Relaxed surfaces of PtTl (P6/mmm)

Miller indices refer to the conventional cell with roughly a = 5.7 Å, c = 4.7 Å. A slab's termination, or an adsorbate's site, needn't be the most stable one. Unless it was free, the lattice is the bulk crystal's, which may come from another functional.

A (0001) slab with CO added as an adsorbate (1 C, 1 O, 6 Pt and 6 Tl atoms), relaxed in RPBE with the first 7 atoms held:
14
Lattice="5.7626 0 0 -2.8813 4.9906 0 0 0 24.1121" pbc="T T F"
Tl 2.881 1.664 5.966
Tl 0 0 8.104
Pt -1.408 2.514 8.439
Pt 1.408 2.514 8.439
Pt 0 4.953 8.439
Tl 2.881 1.664 10.753
Tl 0 3.327 10.859
Tl 2.88 4.982 13.387
Pt -1.424 2.497 13.549
Pt 1.421 2.497 13.549
Pt -0.001 4.961 13.55
C 2.88 1.654 14.799
O 2.88 1.655 16.022
Tl -0.001 3.318 16.241

A (0001) slab (6 Pt and 6 Tl atoms), relaxed in RPBE with the first 7 atoms held:
12
Lattice="5.7626 0 0 -2.8813 4.9906 0 0 0 24.1121" pbc="T T F"
Tl 2.881 1.664 5.966
Tl 0 0 8.104
Pt -1.408 2.514 8.439
Pt 1.408 2.514 8.439
Pt 0 4.953 8.439
Tl 2.881 1.664 10.753
Tl 0 3.327 10.859
Pt 2.882 0.039 13.171
Pt 1.475 2.474 13.171
Pt 4.287 2.475 13.171
Tl 2.881 4.989 13.551
Tl 0 3.325 15.645
